Relaxed point defects in Ca5Al2Si2N8 (Pbcn)

Each is one defect in a periodic cell, named by the atoms that it adds and removes. Nearby atoms may have rearranged, and its site needn't be the most stable one. Unless it was free, the lattice is the bulk crystal's, which may come from another functional.

N in place of one Al atom (Al15Ca40N65Si16, charge +1, atomic moments summing to 0.7 μB), loosely relaxed in r2SCAN:
136
Lattice="9.2255 -6.1406 0 9.2255 6.1406 0 0 0 15.4479" pbc="T T T"
N 3.286 -0.08 0.047
N 7.87 -2.892 0.088
N 12.503 -0.088 0.066
N 10.51 2.998 0.066
N 10.491 -3.12 0.157
Ca 1.28 -0.754 1.122
Si 4.641 -0.575 1.066
Si 13.869 -0.578 1.077
Ca 12.505 2.294 1.147
Si 9.151 2.505 1.079
Ca 12.504 -3.857 1.164
Si 9.136 -3.623 1.166
Ca 10.504 -0.772 1.191
N 8.76 -5.264 1.417
N 4.995 -2.208 1.377
N 14.239 -2.21 1.378
N 8.778 0.876 1.39
Ca 6.402 -4.108 1.622
Ca 7.374 -1.03 1.646
Ca 16.605 -1.038 1.606
Ca 6.417 2.029 1.587
N 4.773 0.438 2.477
N 13.996 0.424 2.493
N 9.042 3.52 2.485
N 9.049 -2.635 2.579
N 11.756 -3.915 3.627
N 2.065 -0.843 3.589
N 11.286 -0.842 3.633
N 11.757 2.225 3.594
Al 10.555 3.616 3.648
Al 10.552 -2.526 3.706
Al 3.27 0.538 3.656
Al 12.494 0.542 3.669
Ca 9.228 -5.299 3.865
Ca 4.59 -2.222 3.858
Ca 13.829 -2.216 3.852
Ca 9.224 0.865 3.866
N 6.657 -3.91 4.15
Al 7.869 -2.532 4.094
N 16.376 -0.842 4.129
Al 5.943 0.54 4.051
Al 15.169 0.538 4.062
N 6.674 2.228 4.11
Al 7.882 3.612 4.05
N 7.145 -0.841 4.151
N 4.441 0.418 5.214
N 13.67 0.443 5.233
N 9.395 3.506 5.218
N 9.35 -2.616 5.3
Ca 12.044 -4.126 6.1
Ca 1.839 -1.054 6.105
Ca 11.059 -1.039 6.135
Ca 12.018 2.023 6.128
N 9.682 -5.285 6.344
N 4.205 -2.223 6.344
N 13.444 -2.218 6.333
N 9.645 0.864 6.347
Ca 7.953 -0.779 6.549
Ca 5.946 2.283 6.534
Ca 5.935 -3.862 6.568
Ca 17.156 -0.783 6.551
Si 4.571 -0.589 6.62
Si 13.788 -0.581 6.626
Si 9.288 2.5 6.63
Si 9.323 -3.663 6.68
N 5.937 -0.105 7.628
N 7.933 2.998 7.635
N 15.139 -0.093 7.654
N 8.024 -3.26 7.835
N 10.6 -2.978 7.779
N 3.335 0.095 7.788
N 12.535 0.075 7.788
N 10.53 3.167 7.797
Ca 12.62 -2.354 8.804
Si 4.7 0.572 8.788
Si 13.875 0.552 8.813
Ca 1.306 0.767 8.831
Si 9.175 3.655 8.808
Si 9.322 -2.485 8.861
Ca 10.532 0.776 8.883
Ca 12.535 3.85 8.879
N 5.101 2.183 9.117
N 14.253 2.176 9.138
N 8.794 5.283 9.117
N 8.838 -0.9 9.161
Ca 6.439 -2.024 9.258
Ca 7.434 1.038 9.298
Ca 16.615 1.008 9.304
Ca 6.456 4.1 9.287
N 4.768 -0.451 10.189
N 13.943 -0.526 10.195
N 9.046 2.627 10.205
N 9.543 -3.468 10.386
N 10.959 -3.616 10.836
N 11.72 -2.48 11.227
N 2.122 1.217 11.191
Al 12.448 -0.573 11.348
Al 3.261 -0.429 11.323
N 11.277 0.834 11.302
N 11.591 4.11 11.27
Al 10.554 2.559 11.37
Ca 9.166 -0.964 11.625
Ca 4.75 2.219 11.61
Ca 14.013 2.191 11.578
Ca 9.101 5.215 11.591
N 6.769 -2.247 11.725
Al 5.95 -0.574 11.745
N 16.33 0.841 11.745
Al 7.995 -3.669 11.848
Al 15.139 -0.584 11.755
N 7.131 0.832 11.836
Al 7.898 2.497 11.777
N 6.713 3.909 11.841
N 13.602 -0.509 12.92
N 4.4 -0.387 12.885
N 9.399 2.641 12.939
N 9.185 -3.612 13.195
Ca 10.972 -4.976 13.738
Ca 11.008 1.04 13.84
Ca 11.987 4.147 13.807
Ca 11.943 -2.052 13.91
N 4.153 2.22 14.034
N 13.402 2.191 13.984
N 9.641 5.295 14.024
N 9.624 -0.88 14.055
Si 4.51 0.59 14.339
Si 13.734 0.556 14.328
Ca 7.907 0.771 14.313
Si 9.275 3.663 14.347
Ca 5.889 3.848 14.312
Si 9.203 -2.489 14.449
Ca 5.909 -2.31 14.352
Ca 17.142 0.784 14.352
N 5.877 0.075 15.333
N 15.093 0.078 15.34
N 7.914 3.17 15.355

N in place of one Al atom (Al15Ca40N65Si16, charge -1, atomic moments summing to 0.6 μB), loosely relaxed in r2SCAN:
136
Lattice="9.2255 -6.1406 0 9.2255 6.1406 0 0 0 15.4479" pbc="T T T"
N 7.874 -2.91 0.046
N 10.486 -3.159 0.106
N 3.298 -0.083 0.076
N 12.513 -0.092 0.083
N 10.514 3.012 0.082
Ca 12.512 -3.856 1.15
Si 9.134 -3.629 1.132
Ca 1.28 -0.735 1.117
Si 4.65 -0.582 1.091
Si 13.875 -0.571 1.097
Ca 12.506 2.299 1.149
Si 9.154 2.508 1.085
Ca 10.498 -0.782 1.16
N 8.756 -5.263 1.416
N 4.993 -2.212 1.412
N 14.255 -2.199 1.4
N 8.789 0.877 1.389
Ca 6.404 -4.103 1.616
Ca 7.378 -1.035 1.624
Ca 16.611 -1.032 1.608
Ca 6.42 2.023 1.583
N 9.055 -2.616 2.53
N 4.775 0.441 2.495
N 13.99 0.447 2.5
N 9.039 3.52 2.497
N 11.767 -3.9 3.594
N 2.058 -0.824 3.591
N 11.284 -0.828 3.598
N 11.751 2.24 3.607
Al 10.56 -2.514 3.674
Al 3.265 0.553 3.665
Al 12.485 0.553 3.671
Al 10.552 3.636 3.669
Ca 9.231 -5.289 3.857
Ca 4.575 -2.202 3.868
Ca 13.823 -2.223 3.865
Ca 9.226 0.858 3.865
N 6.658 -3.901 4.131
Al 7.88 -2.521 4.075
N 7.139 -0.837 4.136
N 16.358 -0.842 4.125
Al 5.938 0.548 4.064
Al 15.161 0.548 4.065
N 6.672 2.233 4.123
Al 7.876 3.617 4.061
N 9.403 -2.61 5.22
N 4.425 0.447 5.228
N 13.651 0.435 5.232
N 9.385 3.534 5.235
Ca 11.975 -4.123 6.123
Ca 11.997 2.027 6.138
Ca 11.017 -1.051 6.16
Ca 1.786 -1.018 6.2
N 9.617 -5.267 6.278
N 4.14 -2.187 6.348
N 13.392 -2.226 6.331
N 9.647 0.882 6.321
Ca 5.875 -3.838 6.56
Si 9.252 -3.644 6.605
Ca 7.914 -0.777 6.568
Ca 17.141 -0.759 6.555
Si 4.534 -0.561 6.639
Si 13.755 -0.592 6.632
Ca 5.921 2.289 6.581
Si 9.283 2.509 6.638
N 7.872 -3.12 7.543
N 5.915 -0.1 7.623
N 15.113 -0.109 7.64
N 7.939 3.012 7.648
N 10.473 -3 7.793
N 3.316 0.146 7.836
N 12.517 0.067 7.8
N 10.533 3.157 7.809
Si 9.094 -2.513 8.786
Si 13.869 0.544 8.816
Si 4.721 0.582 8.808
Si 9.188 3.665 8.823
Ca 12.555 -2.4 8.864
Ca 10.522 0.768 8.903
Ca 12.535 3.881 8.891
Ca 10.556 -5.133 9.128
N 8.82 -0.861 9.093
N 5.163 2.193 9.105
N 14.223 2.174 9.132
N 8.836 5.296 9.141
Ca 7.432 1.009 9.347
Ca 16.603 1.022 9.287
Ca 6.457 4.107 9.291
Ca 6.465 -2.096 9.365
N 8.774 -3.488 10.135
N 4.835 -0.452 10.204
N 13.989 -0.514 10.201
N 9.072 2.626 10.222
N 11.77 -3.654 10.711
N 11.346 0.831 11.316
N 11.66 4.081 11.302
Al 12.518 -0.601 11.372
Al 3.35 -0.456 11.362
N 2.483 1.259 11.371
Al 10.588 2.551 11.38
N 11.846 -2.416 11.452
Ca 9.368 -1.31 11.567
Ca 4.828 2.192 11.649
Ca 13.931 2.168 11.602
Ca 9.018 5.197 11.607
Al 7.888 -3.685 11.765
Al 5.973 -0.583 11.798
Al 15.145 -0.595 11.778
N 16.308 0.794 11.83
Al 7.92 2.486 11.789
N 6.628 -2.281 11.883
N 7.09 0.869 11.881
N 6.753 3.913 11.858
N 4.433 -0.419 12.948
N 9.421 2.638 12.95
N 13.636 -0.486 12.955
N 9.161 -3.567 13.089
Ca 10.981 -4.936 13.673
Ca 11.019 1.016 13.823
Ca 11.991 4.156 13.825
Ca 11.993 -2.066 13.908
N 9.649 -0.893 14.042
N 13.377 2.192 14.026
N 9.641 5.298 14.024
N 4.214 2.22 14.107
Ca 5.903 -2.315 14.303
Ca 7.917 0.731 14.263
Ca 17.132 0.811 14.298
Ca 5.912 3.864 14.324
Si 9.203 -2.506 14.398
Si 4.531 0.578 14.374
Si 13.745 0.565 14.354
Si 9.284 3.664 14.354
N 5.898 0.061 15.369
N 15.105 0.094 15.367
N 7.921 3.168 15.359

N in place of one Al atom (Al15Ca40N65Si16, charge -3, atomic moments summing to 0.7 μB), relaxed in r2SCAN:
136
Lattice="9.2255 -6.1406 0 9.2255 6.1406 0 0 0 15.4479" pbc="T T T"
N 7.878 -2.859 0.113
N 3.323 -0.091 0.12
N 12.564 -0.049 0.12
N 10.499 2.968 0.097
N 10.48 -3.003 0.184
Ca 1.265 -0.668 1.032
Ca 12.482 -3.859 1.078
Si 4.679 -0.574 1.109
Si 13.909 -0.541 1.133
Si 9.144 2.499 1.121
Si 9.153 -3.561 1.174
Ca 10.529 -0.715 1.195
Ca 12.532 2.339 1.18
N 8.795 -5.209 1.438
N 14.264 -2.175 1.416
N 5.023 -2.196 1.469
N 8.774 0.886 1.473
Ca 6.428 -4.088 1.622
Ca 16.646 -1.004 1.611
Ca 6.396 2.029 1.585
Ca 7.383 -1.013 1.656
N 4.799 0.454 2.512
N 14.002 0.467 2.542
N 9.038 3.55 2.499
N 9.055 -2.592 2.591
N 11.763 -3.898 3.605
N 2.065 -0.819 3.581
N 11.298 -0.819 3.644
N 11.751 2.245 3.618
Al 10.554 3.642 3.645
Al 10.573 -2.501 3.7
Al 3.28 0.562 3.66
Al 12.497 0.561 3.704
Ca 9.251 -5.272 3.858
Ca 4.615 -2.181 3.903
Ca 13.843 -2.241 3.877
Ca 9.231 0.856 3.897
Al 7.884 -2.514 4.1
N 16.372 -0.827 4.132
Al 5.949 0.555 4.097
Al 15.168 0.559 4.094
N 6.676 2.241 4.138
Al 7.875 3.623 4.064
N 6.674 -3.897 4.173
N 7.153 -0.83 4.15
N 4.415 0.428 5.231
N 9.391 3.527 5.227
N 9.408 -2.621 5.252
N 13.658 0.448 5.27
Ca 12.023 -4.109 6.138
Ca 1.877 -1.038 6.079
Ca 11.049 -1.073 6.214
Ca 12.005 2.018 6.156
N 9.633 -5.29 6.302
N 13.404 -2.223 6.315
N 9.698 0.887 6.333
N 4.137 -2.189 6.361
Ca 5.876 -3.833 6.595
Si 9.263 -3.652 6.625
Ca 7.985 -0.8 6.569
Ca 17.118 -0.792 6.557
Si 9.288 2.504 6.633
Si 4.617 -0.557 6.686
Si 13.755 -0.604 6.667
Ca 5.879 2.201 6.667
N 6.051 -0.167 7.51
N 7.9 -3.199 7.618
N 7.923 2.954 7.64
N 15.109 -0.106 7.662
N 10.482 -3.016 7.809
N 3.332 0.105 7.785
N 12.51 0.051 7.843
N 10.51 3.189 7.812
Ca 1.115 0.743 8.682
Si 9.121 -2.541 8.839
Si 13.867 0.558 8.835
Si 9.13 3.624 8.819
Ca 12.538 3.868 8.839
Ca 10.496 0.771 8.931
N 8.828 -0.887 9.113
Si 4.279 0.741 9.129
N 5.144 2.216 9.121
N 14.219 2.197 9.099
N 8.693 5.236 9.113
Ca 12.387 -2.467 9.17
Ca 6.43 -2.043 9.294
Ca 7.264 0.957 9.294
Ca 6.392 4.133 9.295
Ca 16.559 1.035 9.384
N 2.861 1.308 10.13
N 8.88 -3.515 10.223
N 4.855 -0.529 10.193
N 9.077 2.622 10.238
N 14.044 -0.403 10.268
N 2.17 0.269 10.758
Al 3.452 -0.858 11.4
N 11.279 0.782 11.351
Al 10.559 2.45 11.438
N 11.857 -2.147 11.527
Al 12.568 -0.505 11.475
N 11.868 3.699 11.484
Ca 9.434 -1.047 11.623
Ca 13.811 2.203 11.637
Ca 9.111 5.208 11.602
Ca 4.831 2.277 11.725
Ca 10.669 -3.992 11.77
Al 7.787 -3.577 11.799
N 6.491 -2.287 11.847
Al 5.965 -0.556 11.786
Al 15.215 -0.532 11.817
Al 7.895 2.495 11.766
N 16.442 0.805 11.867
N 7.075 0.875 11.861
N 6.725 3.917 11.858
N 4.421 -0.385 12.936
N 13.746 -0.363 13.011
N 9.361 2.565 12.97
N 9.028 -3.326 13.118
Ca 12.029 -2.048 13.931
Ca 11.07 1.064 13.893
Ca 11.941 4.246 13.924
N 9.57 5.216 14.046
N 9.646 -0.77 14.148
N 4.306 2.26 14.117
N 13.411 2.259 14.143
Ca 8.12 -5.255 14.307
Ca 5.928 -2.283 14.31
Ca 7.882 0.787 14.273
Ca 5.956 3.947 14.345
Si 4.475 0.597 14.375
Si 13.82 0.638 14.42
Si 9.245 3.601 14.362
Si 9.208 -2.383 14.485
N 5.89 0.062 15.365
N 15.172 0.142 15.432
N 7.901 3.12 15.394

N in place of one Si atom (Al16Ca40N65Si15, charge +1), loosely relaxed in r2SCAN:
136
Lattice="9.2255 -6.1406 0 9.2255 6.1406 0 0 0 15.4479" pbc="T T T"
N 10.512 -3.147 0.096
N 3.309 -0.085 0.083
N 12.529 -0.087 0.078
N 10.519 2.983 0.078
Si 9.153 -3.646 1.097
Ca 1.3 -0.793 1.135
Ca 10.518 -0.77 1.15
Si 4.661 -0.581 1.099
Si 13.879 -0.589 1.095
Si 9.161 2.496 1.092
Ca 12.53 -3.858 1.154
Ca 12.515 2.278 1.163
N 8.793 -5.282 1.376
N 5.021 -2.212 1.402
N 14.255 -2.216 1.397
N 8.794 0.865 1.399
Ca 6.398 -4.127 1.58
Ca 16.617 -1.06 1.575
Ca 7.396 -1.037 1.598
Ca 6.428 2.019 1.599
N 9.037 -2.664 2.549
N 4.771 0.43 2.512
N 13.959 0.414 2.509
N 9.051 3.522 2.495
N 11.754 -3.924 3.611
N 11.725 2.208 3.598
Ca 9.2 -5.311 3.749
Al 10.567 -2.567 3.662
N 11.226 -0.865 3.711
N 2.05 -0.83 3.658
Al 3.274 0.546 3.706
Al 12.464 0.52 3.701
Al 10.547 3.618 3.675
Ca 4.553 -2.235 3.847
Ca 13.827 -2.259 3.878
Ca 9.233 0.846 3.871
Al 7.803 -2.542 4.043
Al 15.148 0.53 4.05
N 6.625 -3.916 4.106
N 7.167 -0.836 4.142
N 16.397 -0.818 4.126
Al 5.949 0.547 4.069
N 6.677 2.237 4.124
Al 7.883 3.62 4.054
N 4.444 0.474 5.248
N 13.667 0.46 5.24
N 9.386 3.537 5.245
N 9.269 -2.796 5.352
Ca 11.993 2.002 6.135
Ca 11.928 -4.03 6.217
Ca 1.833 -1.071 6.165
N 9.45 -4.961 6.256
N 8.954 -3.762 6.311
N 4.128 -2.192 6.306
N 13.432 -2.192 6.323
Ca 11.03 -1.102 6.277
N 9.645 0.86 6.33
Ca 5.871 -3.842 6.536
Ca 7.926 -0.782 6.573
Ca 17.102 -0.814 6.565
Si 4.54 -0.57 6.624
Si 13.784 -0.566 6.634
Ca 5.894 2.288 6.573
Si 9.28 2.489 6.634
N 8.162 -3.328 7.343
N 5.901 -0.138 7.645
N 15.156 -0.094 7.642
N 7.931 2.997 7.641
N 3.295 0.102 7.797
N 12.571 0.139 7.809
N 10.542 3.136 7.795
N 10.809 -2.909 8.017
Si 9.37 -2.51 8.763
Si 4.682 0.556 8.817
Si 13.942 0.605 8.811
Si 9.197 3.657 8.796
Ca 10.533 0.75 8.887
Ca 12.567 3.841 8.883
Ca 12.693 -2.243 8.964
N 8.762 -0.931 8.991
Ca 1.364 0.881 8.95
N 8.87 5.306 9.043
N 5.11 2.17 9.127
N 14.371 2.234 9.079
Ca 7.416 1.045 9.297
Ca 16.676 1.021 9.304
Ca 6.477 4.1 9.346
Ca 6.517 -2.014 9.372
N 9.035 -3.499 10.176
N 4.784 -0.469 10.216
N 14.03 -0.392 10.232
N 9.052 2.656 10.21
N 11.284 0.841 11.309
N 2.082 0.861 11.325
N 11.77 3.914 11.323
Al 10.575 -3.584 11.385
N 11.79 -2.211 11.369
Al 3.277 -0.543 11.388
Al 12.512 -0.523 11.405
Al 10.563 2.532 11.381
Ca 9.222 -0.85 11.598
Ca 4.616 2.209 11.605
Ca 13.868 2.228 11.588
Ca 9.248 5.287 11.576
Al 7.894 -3.614 11.771
Al 5.952 -0.542 11.786
Al 15.189 -0.534 11.788
N 7.173 0.831 11.832
N 16.414 0.833 11.841
Al 7.889 2.527 11.777
N 6.683 3.913 11.845
N 6.691 -2.227 11.853
N 9.396 -3.488 12.943
N 9.395 2.632 12.947
N 4.447 -0.431 12.953
N 13.683 -0.428 12.96
Ca 1.822 1.055 13.843
Ca 11.045 1.051 13.846
Ca 12.022 -2.019 13.857
Ca 12.019 4.116 13.851
N 9.656 5.279 14.049
N 9.646 -0.853 14.061
N 4.185 2.206 14.064
N 13.414 2.211 14.055
Ca 5.911 -2.288 14.297
Ca 7.918 0.784 14.292
Ca 17.146 0.774 14.283
Ca 5.91 3.849 14.288
Si 9.281 -2.483 14.362
Si 4.552 0.576 14.366
Si 13.779 0.582 14.365
Si 9.282 3.648 14.353
N 7.924 -2.97 15.385
N 5.907 0.083 15.381
N 15.128 0.088 15.386
N 7.923 3.16 15.367

N in place of one Si atom (Al16Ca40N65Si15, charge -1), loosely relaxed in r2SCAN:
136
Lattice="9.2255 -6.1406 0 9.2255 6.1406 0 0 0 15.4479" pbc="T T T"
N 10.53 -3.142 0.054
N 3.307 -0.076 0.084
N 12.548 -0.065 0.084
N 10.519 2.98 0.071
Si 9.167 -3.623 1.05
Ca 10.529 -0.758 1.141
Si 4.664 -0.562 1.103
Si 13.903 -0.563 1.094
Si 9.162 2.495 1.091
Ca 12.524 -3.832 1.18
Ca 1.307 -0.789 1.154
Ca 12.536 2.303 1.162
N 8.81 -5.263 1.352
N 5.035 -2.193 1.393
N 14.276 -2.194 1.387
N 8.789 0.871 1.397
Ca 6.446 -4.093 1.594
Ca 7.393 -1.04 1.596
Ca 16.626 -1.038 1.586
Ca 6.43 2.027 1.602
N 9.058 -2.606 2.437
N 4.758 0.466 2.497
N 14.056 0.464 2.484
N 9.064 3.533 2.479
N 11.375 -0.831 3.471
N 11.716 -3.919 3.586
Al 10.564 -2.469 3.642
N 2.054 -0.839 3.606
Al 12.538 0.557 3.648
N 11.807 2.248 3.611
Ca 9.226 -5.197 3.711
Al 3.257 0.555 3.691
Al 10.568 3.601 3.654
Ca 4.671 -2.224 3.868
Ca 13.811 -2.209 3.862
Ca 9.227 0.734 3.906
Al 7.901 3.603 4.041
N 6.747 -3.921 4.095
Al 7.936 -2.506 4.064
N 7.097 -0.86 4.089
N 16.428 -0.828 4.131
Al 5.934 0.555 4.056
Al 15.211 0.552 4.057
N 6.67 2.244 4.109
N 9.451 -2.454 5.138
N 13.701 0.439 5.216
N 4.43 0.478 5.241
N 9.401 3.489 5.22
Ca 1.943 -1.217 6.116
Ca 12.058 1.969 6.147
N 9.782 -5.469 6.162
Ca 11.867 -3.979 6.156
N 4.195 -2.188 6.328
N 13.412 -2.202 6.315
Ca 10.96 -1.131 6.26
N 9.647 0.841 6.335
N 9.333 -4.422 6.485
Ca 6.007 -3.813 6.599
Ca 7.951 -0.963 6.614
Ca 17.057 -0.887 6.556
Si 13.766 -0.573 6.628
Si 4.555 -0.547 6.64
Ca 5.875 2.265 6.564
Si 9.287 2.464 6.622
N 7.93 2.995 7.624
N 5.896 -0.064 7.657
N 15.125 -0.093 7.657
N 3.289 0.103 7.8
N 12.536 0.084 7.793
N 10.534 3.13 7.792
N 7.719 -3.074 7.888
N 10.624 -3.011 7.994
Si 9.132 -2.559 8.771
Si 4.662 0.593 8.821
Si 13.874 0.576 8.825
Si 9.181 3.676 8.781
Ca 12.56 -2.275 8.938
Ca 10.541 0.77 8.89
Ca 12.521 3.861 8.91
Ca 1.355 0.886 8.987
N 8.849 5.33 9.011
N 8.852 -0.864 9.113
N 5.053 2.216 9.133
N 14.18 2.202 9.159
Ca 7.435 1.031 9.277
Ca 16.614 1.12 9.299
Ca 6.442 4.115 9.338
Ca 6.39 -2.006 9.377
N 13.991 -0.451 10.227
N 4.748 -0.408 10.241
N 9.042 2.696 10.213
N 9.054 -3.507 10.273
N 11.294 0.862 11.324
N 11.754 3.929 11.341
Al 10.553 -3.59 11.419
N 11.779 -2.224 11.392
Al 3.262 -0.528 11.411
Al 12.488 -0.535 11.406
N 2.068 0.86 11.363
Al 10.551 2.544 11.388
Ca 9.223 -0.876 11.541
Ca 4.607 2.218 11.595
Ca 13.828 2.212 11.597
Ca 9.217 5.313 11.569
Al 7.879 -3.608 11.789
Al 5.94 -0.527 11.794
Al 15.162 -0.533 11.785
N 7.152 0.853 11.833
Al 7.877 2.539 11.773
N 6.671 -2.214 11.882
N 16.365 0.846 11.867
N 6.679 3.928 11.852
N 9.382 2.624 12.949
N 9.382 -3.518 12.97
N 4.435 -0.431 12.968
N 13.659 -0.414 12.957
Ca 11.045 1.048 13.834
Ca 12.023 -2.015 13.86
Ca 1.813 1.056 13.86
Ca 12.009 4.124 13.855
N 9.65 -0.849 14.042
N 9.648 5.273 14.043
N 4.189 2.217 14.067
N 13.406 2.222 14.066
Si 9.279 -2.477 14.342
Ca 5.907 -2.279 14.285
Ca 7.917 0.778 14.271
Ca 17.146 0.789 14.274
Si 9.278 3.645 14.349
Ca 5.915 3.856 14.291
Si 4.55 0.589 14.368
Si 13.781 0.593 14.363
N 7.918 -2.972 15.346
N 5.905 0.099 15.378
N 15.144 0.091 15.36
N 7.923 3.16 15.366

N in place of one Si atom (Al16Ca40N65Si15, charge -3), loosely relaxed in r2SCAN:
136
Lattice="9.2255 -6.1406 0 9.2255 6.1406 0 0 0 15.4479" pbc="T T T"
N 10.529 -3.153 0.043
N 3.301 -0.061 0.072
N 12.553 -0.056 0.076
N 10.531 2.998 0.083
Si 9.168 -3.613 1.064
Ca 10.53 -0.759 1.121
Si 13.909 -0.551 1.087
Si 4.653 -0.537 1.095
Si 9.172 2.511 1.098
Ca 12.523 -3.818 1.185
Ca 1.298 -0.714 1.245
Ca 12.542 2.322 1.176
N 8.788 -5.232 1.398
N 5.027 -2.166 1.378
N 14.275 -2.182 1.378
N 8.798 0.883 1.393
Ca 6.452 -4.067 1.58
Ca 7.384 -1.016 1.569
Ca 16.642 -0.997 1.628
Ca 6.437 2.059 1.616
N 9.058 -2.526 2.393
N 4.739 0.502 2.482
N 14.058 0.492 2.464
N 9.068 3.542 2.485
N 11.419 -0.813 3.406
N 11.735 -3.868 3.553
Al 10.561 -2.429 3.617
N 2.084 -0.847 3.609
Al 12.553 0.576 3.646
N 11.813 2.255 3.611
Al 3.233 0.588 3.696
Al 10.572 3.607 3.68
Ca 4.672 -2.19 3.892
Ca 13.76 -2.209 3.874
Ca 9.27 0.652 3.912
N 6.723 -3.869 4
Al 7.938 -2.44 4.018
N 7.067 -0.815 4.047
Al 15.211 0.566 4.019
Al 7.898 3.61 4.049
Ca 9.08 -5.109 4.069
N 16.411 -0.824 4.109
Al 5.906 0.589 4.052
N 6.642 2.273 4.115
N 9.444 -2.355 5.087
N 13.728 0.439 5.208
N 4.411 0.475 5.237
N 9.395 3.496 5.233
Ca 1.857 -1.069 6.121
Ca 11.644 -3.976 6.157
Ca 12.111 2.017 6.155
N 4.236 -2.2 6.334
N 13.36 -2.199 6.295
Ca 10.966 -1.138 6.29
N 9.669 0.842 6.329
N 9.683 -5.409 6.429
Ca 6.259 -3.939 6.481
N 8.463 -4.97 6.606
Ca 7.971 -0.937 6.575
Si 4.555 -0.557 6.634
Si 13.752 -0.582 6.626
Ca 5.814 2.268 6.569
Si 9.308 2.461 6.629
Ca 7.808 5.163 6.599
N 5.912 -0.065 7.638
N 15.096 -0.189 7.686
N 7.942 2.932 7.651
N 7.858 -3.056 7.792
N 3.314 0.085 7.819
N 12.544 0.127 7.794
N 10.542 3.137 7.807
N 10.711 -2.938 8.059
Ca 10.504 -5.28 8.832
Si 9.218 -2.529 8.761
Si 4.679 0.579 8.818
Si 13.907 0.568 8.821
Si 9.183 3.626 8.817
Ca 12.631 -2.272 8.923
Ca 10.54 0.757 8.885
Ca 12.569 3.846 8.858
N 8.826 -0.861 9.131
Ca 16.69 1.103 9.138
N 8.797 5.242 9.136
N 5.089 2.195 9.152
N 14.264 2.187 9.156
Ca 6.455 -2.03 9.315
Ca 7.429 1.025 9.269
Ca 6.465 4.114 9.358
N 9.059 -3.514 10.247
N 4.783 -0.436 10.23
N 13.997 -0.439 10.245
N 9.067 2.609 10.226
N 11.302 0.84 11.345
N 11.783 3.902 11.337
Al 10.575 -3.611 11.371
N 11.801 -2.239 11.401
Al 3.277 -0.548 11.386
Al 12.504 -0.547 11.411
N 2.086 0.84 11.351
Al 10.569 2.528 11.394
Ca 9.221 -0.895 11.551
Ca 4.614 2.204 11.592
Ca 13.861 2.207 11.573
Ca 9.212 5.346 11.559
Al 7.891 -3.63 11.759
Al 5.956 -0.546 11.778
Al 15.178 -0.539 11.785
Al 7.895 2.522 11.78
N 6.689 -2.229 11.871
N 7.158 0.84 11.866
N 16.379 0.834 11.892
N 6.692 3.913 11.86
N 9.398 -3.518 12.945
N 4.45 -0.438 12.961
N 13.675 -0.434 12.967
N 9.4 2.628 12.964
Ca 11.055 1.047 13.842
Ca 1.818 1.058 13.844
Ca 12.026 -2.024 13.851
Ca 12.015 4.132 13.864
N 9.653 -0.853 14.039
N 4.198 2.221 14.047
N 9.655 5.286 14.043
N 13.416 2.222 14.052
Si 9.283 -2.487 14.327
Ca 5.911 -2.276 14.274
Ca 7.929 0.79 14.282
Ca 17.154 0.795 14.284
Ca 5.923 3.867 14.3
Si 4.551 0.594 14.357
Si 13.79 0.594 14.357
Si 9.29 3.661 14.361
N 7.919 -2.972 15.323
N 5.906 0.121 15.371
N 15.151 0.099 15.355
N 7.932 3.173 15.369
